Relaxed structures: Pnma AlO2H(100) on I-42d CuInSe2(101)

6 cells of AlO2H(100) on 2 of CuInSe2(101), with [010] along [010]; the film is strained by +2.1% and −0.8% in the plane and −0.1% along its normal. The learned potential PET-MAD placed the film on the substrate, for up to three pairs of terminations. DFT then relaxed up to 6 Å on each side of the interface, with the rest of the substrate held and the rest of the film rigid, and the same atoms of each slab alone.

The interface (48 Al, 20 Cu, 48 H, 20 In, 96 O and 40 Se atoms), relaxed in r2SCAN+rVV10:
272
Lattice="5.7861 0 0 0 12.9748 0 0 0 60.48" pbc="T T F"
Se 1.385 5.8 7.763
Se 4.278 12.288 7.763
Se 4.601 3.359 8.931
Se 1.708 9.846 8.931
In 3.33 1.174 9.138
In 0.437 7.661 9.138
In 2.916 5.156 9.705
In 0.023 11.643 9.705
Se 1.32 0.78 10.666
Se 4.214 7.267 10.666
Cu 5.642 2.715 10.988
Cu 2.749 9.202 10.988
Se 1.292 4.567 11.7
Se 4.185 11.055 11.7
Cu 2.911 0.029 12.329
Cu 0.018 6.517 12.329
Se 4.328 1.921 12.857
Se 1.435 8.408 12.857
In 2.893 3.944 13.652
In 0 10.431 13.652
Se 4.514 5.888 14.299
Se 1.621 12.376 14.299
In 0 1.345 14.946
In 2.893 7.833 14.946
Se 1.446 3.368 15.75
Se 4.34 9.855 15.75
Cu 0 5.234 16.241
Cu 2.893 11.721 16.241
Se 4.165 0.691 16.888
Se 1.272 7.178 16.888
Cu 2.893 2.635 17.536
Cu 0 9.123 17.536
Se 4.34 4.502 18.027
Se 1.446 10.989 18.027
In 0 0.037 18.83
In 2.893 6.524 18.83
Se 1.621 1.981 19.478
Se 4.514 8.469 19.478
In 0 3.926 20.125
In 2.893 10.413 20.125
Se 1.446 5.948 20.929
Se 4.34 12.435 20.929
Cu 2.893 1.327 21.42
Cu 0 7.814 21.42
Se 4.165 3.271 22.067
Se 1.272 9.759 22.067
Cu 2.893 5.216 22.715
Cu 0 11.703 22.715
Se 1.446 0.595 23.205
Se 4.34 7.082 23.205
In 0 2.617 24.009
In 2.893 9.104 24.009
Se 1.621 4.561 24.657
Se 4.514 11.049 24.657
In 2.893 0.018 25.304
In 0 6.506 25.304
Se 4.34 2.041 26.108
Se 1.446 8.528 26.108
Cu 2.893 3.907 26.599
Cu 0 10.395 26.599
Se 4.165 5.851 27.246
Se 1.272 12.339 27.246
Cu 5.733 1.264 27.914
Cu 2.959 7.84 27.854
Se 1.416 3.146 28.304
Se 4.365 9.689 28.442
In 0.033 5.18 29.146
In 2.839 11.645 29.234
Se 1.482 7.265 29.676
Se 4.519 0.591 29.884
In 2.917 2.6 30.357
In 5.644 9.106 30.674
Se 4.261 4.671 31.159
Cu 3.092 6.734 31.193
Se 1.467 11.097 31.445
Cu 0.489 0.326 31.462
Se 1.47 2.227 32.415
Se 4.436 7.941 32.615
Cu 2.908 9.688 32.591
Cu 0.092 4.042 32.708
H 2.82 1.321 33.966
H 5.779 1.487 34.137
H 2.94 5.933 34.254
H 5.76 6.026 34.375
O 0.013 5.067 34.53
O 2.899 0.614 34.627
O 5.768 0.662 34.636
O 2.915 5.038 34.61
O 2.869 9.676 34.74
O 0.043 9.598 34.759
H 0.048 10.563 34.895
H 2.856 10.611 35.067
Al 4.364 8.736 35.636
Al 1.448 0.038 35.667
Al 4.338 0.035 35.669
Al 4.33 4.348 35.672
Al 1.48 4.35 35.657
Al 1.443 8.745 35.694
O 0.011 3.312 36.111
O 2.903 3.29 36.147
O 0.012 7.618 36.079
O 2.9 7.657 36.063
O 0.006 11.92 36.152
O 2.895 11.906 36.172
O 1.452 1.147 37.088
O 4.349 1.143 37.09
O 1.455 5.496 37.051
O 4.35 5.492 37.06
O 4.34 9.79 37.122
O 1.451 9.8 37.153
Al 2.904 6.547 37.543
Al 0.008 2.202 37.571
Al 2.902 2.191 37.583
Al 0.008 6.535 37.56
Al 2.901 10.838 37.641
Al 5.783 10.841 37.62
H 1.464 4.209 38.147
H 1.454 8.534 38.139
H 4.351 8.538 38.12
H 4.336 12.866 38.148
H 4.347 4.208 38.156
H 1.443 12.858 38.157
O 1.455 7.581 38.441
O 4.348 7.59 38.438
O 1.452 3.264 38.451
O 4.355 3.263 38.455
O 1.445 11.914 38.475
O 4.342 11.924 38.472
O 0.006 1.53 39.441
O 2.899 1.53 39.441
O 0.006 5.854 39.441
O 2.899 5.854 39.441
O 0.006 10.179 39.441
O 2.899 10.179 39.441
H 0.007 0.601 39.801
H 2.9 0.601 39.801
H 0.007 4.926 39.801
H 2.9 4.926 39.801
H 0.007 9.251 39.801
H 2.9 9.251 39.801
Al 1.453 2.607 40.284
Al 4.346 2.607 40.284
Al 1.453 6.932 40.284
Al 4.346 6.932 40.284
Al 1.453 11.257 40.284
Al 4.346 11.257 40.284
O 0.007 3.652 40.817
O 2.9 3.652 40.817
O 0.007 7.977 40.817
O 2.9 7.977 40.817
O 0.007 12.302 40.817
O 2.9 12.302 40.817
O 1.454 1.494 41.765
O 4.347 1.494 41.765
O 1.454 5.818 41.765
O 4.347 5.818 41.765
O 1.454 10.143 41.765
O 4.347 10.143 41.765
Al 0.007 0.446 42.294
Al 2.9 0.446 42.294
Al 0.007 4.771 42.294
Al 2.9 4.771 42.294
Al 0.007 9.096 42.294
Al 2.9 9.096 42.294
H 1.454 2.77 42.776
H 4.347 2.77 42.776
H 1.454 7.095 42.776
H 4.347 7.095 42.776
H 1.454 11.42 42.776
H 4.347 11.42 42.776
O 1.454 3.698 43.141
O 4.347 3.698 43.141
O 1.454 8.023 43.141
O 4.347 8.023 43.141
O 1.454 12.348 43.141
O 4.347 12.348 43.141
O 0.01 1.101 44.123
O 2.903 1.101 44.123
O 0.01 5.426 44.123
O 2.903 5.426 44.123
O 0.01 9.751 44.123
O 2.903 9.751 44.123
H 0.009 2.03 44.48
H 2.902 2.03 44.48
H 0.009 6.355 44.48
H 2.902 6.355 44.48
H 0.009 10.68 44.48
H 2.902 10.68 44.48
Al 1.456 0.026 44.968
Al 4.349 0.026 44.968
Al 1.456 4.351 44.968
Al 4.349 4.351 44.968
Al 1.456 8.676 44.968
Al 4.349 8.676 44.968
O 0.009 3.3 45.493
O 2.902 3.3 45.493
O 0.009 7.625 45.493
O 2.902 7.625 45.493
O 0.009 11.95 45.493
O 2.902 11.95 45.493
O 1.456 1.138 46.451
O 4.349 1.138 46.451
O 1.456 5.463 46.451
O 4.349 5.463 46.451
O 1.456 9.788 46.451
O 4.349 9.788 46.451
Al 0.009 2.188 46.977
Al 2.902 2.188 46.977
Al 0.009 6.513 46.977
Al 2.902 6.513 46.977
Al 0.009 10.838 46.977
Al 2.902 10.838 46.977
H 1.454 4.192 47.465
H 4.348 4.192 47.465
H 1.454 8.517 47.465
H 4.348 8.517 47.465
H 1.454 12.841 47.465
H 4.348 12.841 47.465
O 1.456 3.261 47.819
O 4.349 3.261 47.819
O 1.456 7.586 47.819
O 4.349 7.586 47.819
O 1.456 11.911 47.819
O 4.349 11.911 47.819
O 0.01 1.534 48.813
O 2.903 1.534 48.813
O 0.01 5.859 48.813
O 2.903 5.859 48.813
O 0.01 10.184 48.813
O 2.903 10.184 48.813
H 0.009 0.589 49.131
H 2.902 0.589 49.131
H 0.009 4.914 49.131
H 2.902 4.914 49.131
H 0.009 9.239 49.131
H 2.902 9.239 49.131
Al 1.456 2.598 49.673
Al 4.349 2.598 49.673
Al 1.456 6.922 49.673
Al 4.349 6.922 49.673
Al 1.456 11.247 49.673
Al 4.349 11.247 49.673
O 0.01 3.653 50.154
O 2.903 3.653 50.154
O 0.01 7.978 50.154
O 2.903 7.978 50.154
O 0.01 12.303 50.154
O 2.903 12.303 50.154
O 1.456 1.528 51.161
O 4.348 1.528 51.161
O 1.456 5.853 51.161
O 4.348 5.853 51.161
O 1.456 10.178 51.161
O 4.348 10.178 51.161
Al 0.01 0.419 51.582
Al 2.903 0.419 51.582
Al 0.01 4.744 51.582
Al 2.903 4.744 51.582
Al 0.01 9.068 51.582
Al 2.903 9.068 51.582
O 1.456 4.023 52.606
O 4.349 4.023 52.606
O 1.456 8.348 52.606
O 4.349 8.348 52.606
O 1.456 12.673 52.606
O 4.349 12.673 52.606
H 1.458 3.068 52.736
H 4.351 3.068 52.736
H 1.458 7.393 52.736
H 4.351 7.393 52.736
H 1.458 11.718 52.736
H 4.351 11.718 52.736

The strained slab of Pnma AlO2H(100) alone (48 Al, 48 H and 96 O atoms), relaxed in r2SCAN+rVV10:
192
Lattice="5.7861 0 0 0 12.9748 0 0 0 32" pbc="T T F"
H 2.892 1.58 6.75
H 0.006 5.92 6.767
H 0.012 10.318 6.898
O 2.891 0.699 7.131
O 0.006 5.035 7.138
O 0.003 0.838 7.202
H 0.003 1.807 7.236
O 2.896 5.155 7.194
H 2.892 6.124 7.228
O 0.011 9.391 7.152
O 2.9 9.464 7.198
H 2.898 10.431 7.155
Al 1.442 0.057 8.194
Al 4.345 0.058 8.19
Al 1.458 4.383 8.193
Al 4.337 4.384 8.191
Al 1.453 8.708 8.197
Al 4.349 8.709 8.192
O 0.003 3.284 8.636
O 2.899 3.282 8.623
O 0.006 7.618 8.645
O 2.903 7.596 8.612
O 2.895 11.935 8.639
O 5.785 11.927 8.617
O 1.451 1.15 9.622
O 4.341 1.153 9.618
O 1.447 5.481 9.619
O 4.348 5.477 9.621
O 1.451 9.805 9.624
O 4.342 9.797 9.624
Al 0.004 2.204 10.113
Al 2.895 2.203 10.1
Al 0.004 6.53 10.105
Al 2.898 6.524 10.108
Al 0.001 10.852 10.102
Al 2.899 10.853 10.111
H 1.449 4.222 10.664
H 4.345 4.213 10.661
H 1.45 8.535 10.662
H 4.348 8.542 10.669
H 1.45 12.859 10.658
H 4.342 12.868 10.666
O 1.453 3.273 10.972
O 4.34 3.266 10.971
O 1.457 7.589 10.971
O 4.338 7.594 10.971
O 1.446 11.912 10.969
O 4.346 11.92 10.972
O 0.004 1.535 11.959
O 2.897 1.535 11.959
O 0.004 5.86 11.959
O 2.897 5.86 11.959
O 0.004 10.185 11.959
O 2.897 10.185 11.959
H 0.005 0.606 12.319
H 2.898 0.606 12.319
H 0.005 4.931 12.319
H 2.898 4.931 12.319
H 0.005 9.256 12.319
H 2.898 9.256 12.319
Al 1.451 2.613 12.802
Al 4.344 2.613 12.802
Al 1.451 6.938 12.802
Al 4.344 6.938 12.802
Al 1.451 11.263 12.802
Al 4.344 11.263 12.802
O 0.004 3.657 13.334
O 2.897 3.657 13.334
O 0.004 7.982 13.334
O 2.897 7.982 13.334
O 0.004 12.307 13.334
O 2.897 12.307 13.334
O 1.451 1.499 14.283
O 4.344 1.499 14.283
O 1.451 5.824 14.283
O 4.344 5.824 14.283
O 1.451 10.149 14.283
O 4.344 10.149 14.283
Al 0.005 0.452 14.812
Al 2.898 0.452 14.812
Al 0.005 4.777 14.812
Al 2.898 4.777 14.812
Al 0.005 9.102 14.812
Al 2.898 9.102 14.812
H 1.452 2.776 15.294
H 4.345 2.776 15.294
H 1.452 7.101 15.294
H 4.345 7.101 15.294
H 1.452 11.426 15.294
H 4.345 11.426 15.294
O 1.451 3.704 15.659
O 4.344 3.704 15.659
O 1.451 8.028 15.659
O 4.344 8.028 15.659
O 1.451 12.353 15.659
O 4.344 12.353 15.659
O 0.008 1.107 16.641
O 2.901 1.107 16.641
O 0.008 5.431 16.641
O 2.901 5.431 16.641
O 0.008 9.756 16.641
O 2.901 9.756 16.641
H 0.006 2.035 16.998
H 2.899 2.035 16.998
H 0.006 6.36 16.998
H 2.899 6.36 16.998
H 0.006 10.685 16.998
H 2.899 10.685 16.998
Al 1.454 0.032 17.486
Al 4.347 0.032 17.486
Al 1.454 4.357 17.486
Al 4.347 4.357 17.486
Al 1.454 8.682 17.486
Al 4.347 8.682 17.486
O 0.007 3.306 18.011
O 2.9 3.306 18.011
O 0.007 7.631 18.011
O 2.9 7.631 18.011
O 0.007 11.956 18.011
O 2.9 11.956 18.011
O 1.454 1.143 18.969
O 4.347 1.143 18.969
O 1.454 5.468 18.969
O 4.347 5.468 18.969
O 1.454 9.793 18.969
O 4.347 9.793 18.969
Al 0.007 2.193 19.494
Al 2.9 2.193 19.494
Al 0.007 6.518 19.494
Al 2.9 6.518 19.494
Al 0.007 10.843 19.494
Al 2.9 10.843 19.494
H 1.452 4.197 19.983
H 4.345 4.197 19.983
H 1.452 8.522 19.983
H 4.345 8.522 19.983
H 1.452 12.847 19.983
H 4.345 12.847 19.983
O 1.454 3.266 20.337
O 4.346 3.266 20.337
O 1.454 7.591 20.337
O 4.346 7.591 20.337
O 1.454 11.916 20.337
O 4.346 11.916 20.337
O 0.007 1.539 21.331
O 2.9 1.539 21.331
O 0.007 5.864 21.331
O 2.9 5.864 21.331
O 0.007 10.189 21.331
O 2.9 10.189 21.331
H 0.006 0.595 21.649
H 2.899 0.595 21.649
H 0.006 4.92 21.649
H 2.899 4.92 21.649
H 0.006 9.245 21.649
H 2.899 9.245 21.649
Al 1.454 2.603 22.191
Al 4.347 2.603 22.191
Al 1.454 6.928 22.191
Al 4.347 6.928 22.191
Al 1.454 11.253 22.191
Al 4.347 11.253 22.191
O 0.007 3.658 22.672
O 2.9 3.658 22.672
O 0.007 7.983 22.672
O 2.9 7.983 22.672
O 0.007 12.308 22.672
O 2.9 12.308 22.672
O 1.453 1.534 23.679
O 4.346 1.534 23.679
O 1.453 5.858 23.679
O 4.346 5.858 23.679
O 1.453 10.183 23.679
O 4.346 10.183 23.679
Al 0.007 0.424 24.1
Al 2.9 0.424 24.1
Al 0.007 4.749 24.1
Al 2.9 4.749 24.1
Al 0.007 9.074 24.1
Al 2.9 9.074 24.1
O 1.454 4.029 25.124
O 4.347 4.029 25.124
O 1.454 8.354 25.124
O 4.347 8.354 25.124
O 1.454 12.679 25.124
O 4.347 12.679 25.124
H 1.456 3.073 25.254
H 4.349 3.073 25.254
H 1.456 7.398 25.254
H 4.349 7.398 25.254
H 1.456 11.723 25.254
H 4.349 11.723 25.254

The interface (48 Al, 20 Cu, 48 H, 20 In, 96 O and 40 Se atoms), relaxed in r2SCAN+rVV10:
272
Lattice="5.7861 0 0 0 12.9748 0 0 0 60.48" pbc="T T F"
Se 1.609 2.059 7.755
Se 4.502 8.546 7.755
Cu 0.001 0.68 8.528
Cu 2.894 7.167 8.528
Cu 0.295 3.376 9.123
Cu 3.188 9.863 9.123
Se 1.304 5.729 9.302
Se 4.197 12.217 9.302
In 2.775 1.387 9.947
In 5.669 7.874 9.947
Se 4.431 3.284 10.761
Se 1.538 9.772 10.761
In 2.871 5.309 11.35
In 5.764 11.796 11.35
Se 1.455 0.802 12.152
Se 4.348 7.289 12.152
Cu 0 2.654 12.645
Cu 2.893 9.141 12.645
Se 1.272 4.598 13.292
Se 4.165 11.085 13.292
Cu 2.893 0.055 13.939
Cu 0 6.542 13.939
Se 4.34 1.922 14.43
Se 1.446 8.409 14.43
In 2.893 3.944 15.234
In 0 10.431 15.234
Se 4.514 5.888 15.881
Se 1.621 12.376 15.881
In 0 1.345 16.529
In 2.893 7.833 16.529
Se 1.446 3.368 17.333
Se 4.34 9.855 17.333
Cu 0 5.234 17.823
Cu 2.893 11.721 17.823
Se 4.165 0.691 18.471
Se 1.272 7.178 18.471
Cu 2.893 2.635 19.118
Cu 0 9.123 19.118
Se 4.34 4.502 19.609
Se 1.446 10.989 19.609
In 0 0.037 20.413
In 2.893 6.524 20.413
Se 1.621 1.981 21.06
Se 4.514 8.469 21.06
In 0 3.926 21.708
In 2.893 10.413 21.708
Se 1.446 5.948 22.511
Se 4.34 12.435 22.511
Cu 2.893 1.327 23.002
Cu 0 7.814 23.002
Se 4.165 3.271 23.65
Se 1.272 9.759 23.65
Cu 2.893 5.216 24.297
Cu 0 11.703 24.297
Se 1.446 0.595 24.788
Se 4.34 7.082 24.788
In 0 2.617 25.592
In 2.893 9.104 25.592
Se 1.621 4.561 26.239
Se 4.514 11.049 26.239
In 2.893 0.018 26.886
In 0 6.506 26.886
Se 4.309 2.045 27.653
Se 1.454 8.518 27.732
Cu 2.933 3.964 28.193
Cu 5.685 10.31 28.264
Se 4.159 5.937 28.817
Se 1.273 12.269 28.775
Cu 5.704 1.17 29.429
Se 1.221 3.208 29.722
Cu 2.769 7.785 29.654
Se 4.364 9.573 30.179
In 0.106 5.396 30.743
In 2.902 11.662 30.723
In 3.334 2.643 30.99
Se 4.584 0.516 31.426
Se 1.675 7.217 31.739
In 0.236 9.315 32.281
Se 4.135 4.541 32.361
Se 1.325 11.566 32.753
H 0.005 0.405 33.96
H 5.725 4.619 34.144
H 2.847 0.254 34.16
O 2.869 1.121 34.583
O 5.771 1.143 34.581
O 5.728 9.374 34.593
O 5.769 5.416 34.688
O 2.906 9.498 34.707
O 2.842 5.236 34.809
H 2.846 4.264 34.87
H 2.908 8.537 34.894
H 5.727 8.459 34.998
Al 4.329 1.753 35.638
Al 1.469 10.379 35.617
Al 1.418 1.75 35.65
Al 1.422 6.043 35.706
Al 4.306 6.034 35.706
Al 4.295 10.35 35.682
O 2.872 2.837 36.134
O 2.873 7.174 36.102
O 5.756 7.177 36.137
O 5.766 11.385 36.057
O 2.888 11.451 36.101
O 5.766 2.812 36.171
O 4.326 0.611 37.048
O 1.425 0.609 37.053
O 4.322 4.965 37.144
O 1.425 9.275 37.078
O 4.323 9.266 37.113
O 1.417 4.972 37.151
Al 5.769 12.531 37.537
Al 2.87 3.905 37.615
Al 5.764 3.9 37.608
Al 2.868 8.235 37.605
Al 5.771 8.239 37.625
Al 2.875 12.554 37.559
H 1.423 6.217 38.145
H 1.432 10.549 38.115
H 4.318 10.55 38.144
H 1.423 1.893 38.156
H 4.326 1.894 38.151
H 4.323 6.218 38.157
O 1.423 11.492 38.436
O 4.327 11.498 38.442
O 1.433 2.834 38.467
O 4.313 2.834 38.468
O 1.43 7.169 38.46
O 4.315 7.167 38.467
O 2.874 0.246 39.445
O 5.767 0.246 39.445
O 2.874 4.571 39.445
O 5.767 4.571 39.445
O 2.874 8.896 39.445
O 5.767 8.896 39.445
H 2.874 1.175 39.804
H 5.767 1.175 39.804
H 2.874 5.5 39.804
H 5.767 5.5 39.804
H 2.874 9.825 39.804
H 5.767 9.825 39.804
Al 1.427 3.494 40.287
Al 4.321 3.494 40.287
Al 1.427 7.819 40.287
Al 4.321 7.819 40.287
Al 1.427 12.143 40.287
Al 4.321 12.143 40.287
O 2.874 2.449 40.82
O 5.767 2.449 40.82
O 2.874 6.774 40.82
O 5.767 6.774 40.82
O 2.874 11.099 40.82
O 5.767 11.099 40.82
O 1.428 0.282 41.768
O 4.321 0.282 41.768
O 1.428 4.608 41.768
O 4.321 4.608 41.768
O 1.428 8.932 41.768
O 4.321 8.932 41.768
Al 2.874 1.33 42.297
Al 5.767 1.33 42.297
Al 2.874 5.655 42.297
Al 5.767 5.655 42.297
Al 2.874 9.979 42.297
Al 5.767 9.979 42.297
H 1.428 3.331 42.779
H 4.321 3.331 42.779
H 1.428 7.655 42.779
H 4.321 7.655 42.779
H 1.428 11.98 42.779
H 4.321 11.98 42.779
O 1.428 2.403 43.145
O 4.321 2.403 43.145
O 1.428 6.728 43.145
O 4.321 6.728 43.145
O 1.428 11.053 43.145
O 4.321 11.053 43.145
O 2.877 0.675 44.127
O 5.77 0.675 44.127
O 2.877 5 44.127
O 5.77 5 44.127
O 2.877 9.325 44.127
O 5.77 9.325 44.127
H 2.876 4.071 44.483
H 5.769 4.071 44.483
H 2.876 8.396 44.483
H 5.769 8.396 44.483
H 2.876 12.721 44.483
H 5.769 12.721 44.483
Al 1.43 1.75 44.972
Al 4.323 1.75 44.972
Al 1.43 6.075 44.972
Al 4.323 6.075 44.972
Al 1.43 10.399 44.972
Al 4.323 10.399 44.972
O 2.877 2.801 45.497
O 5.77 2.801 45.497
O 2.877 7.126 45.497
O 5.77 7.126 45.497
O 2.877 11.45 45.497
O 5.77 11.45 45.497
O 1.43 0.638 46.455
O 4.323 0.638 46.455
O 1.43 4.963 46.455
O 4.323 4.963 46.455
O 1.43 9.288 46.455
O 4.323 9.288 46.455
Al 2.876 3.913 46.98
Al 5.769 3.913 46.98
Al 2.876 8.238 46.98
Al 5.769 8.238 46.98
Al 2.876 12.563 46.98
Al 5.769 12.563 46.98
H 1.429 1.909 47.469
H 4.322 1.909 47.469
H 1.429 6.234 47.469
H 4.322 6.234 47.469
H 1.429 10.559 47.469
H 4.322 10.559 47.469
O 1.43 2.84 47.822
O 4.323 2.84 47.822
O 1.43 7.165 47.822
O 4.323 7.165 47.822
O 1.43 11.49 47.822
O 4.323 11.49 47.822
O 2.877 0.242 48.816
O 5.77 0.242 48.816
O 2.877 4.567 48.816
O 5.77 4.567 48.816
O 2.877 8.892 48.816
O 5.77 8.892 48.816
H 2.876 1.187 49.135
H 5.769 1.187 49.135
H 2.876 5.512 49.135
H 5.769 5.512 49.135
H 2.876 9.836 49.135
H 5.769 9.836 49.135
Al 1.43 3.504 49.677
Al 4.323 3.504 49.677
Al 1.43 7.828 49.677
Al 4.323 7.828 49.677
Al 1.43 12.153 49.677
Al 4.323 12.153 49.677
O 2.877 2.448 50.157
O 5.77 2.448 50.157
O 2.877 6.773 50.157
O 5.77 6.773 50.157
O 2.877 11.098 50.157
O 5.77 11.098 50.157
O 1.43 0.248 51.165
O 4.323 0.248 51.165
O 1.43 4.573 51.165
O 4.323 4.573 51.165
O 1.43 8.898 51.165
O 4.323 8.898 51.165
Al 2.877 1.358 51.586
Al 5.77 1.358 51.586
Al 2.877 5.682 51.586
Al 5.77 5.682 51.586
Al 2.877 10.007 51.586
Al 5.77 10.007 51.586
O 1.431 2.078 52.61
O 4.324 2.078 52.61
O 1.431 6.403 52.61
O 4.324 6.403 52.61
O 1.431 10.727 52.61
O 4.324 10.727 52.61
H 1.433 3.033 52.74
H 4.325 3.033 52.74
H 1.433 7.358 52.74
H 4.325 7.358 52.74
H 1.433 11.683 52.74
H 4.325 11.683 52.74
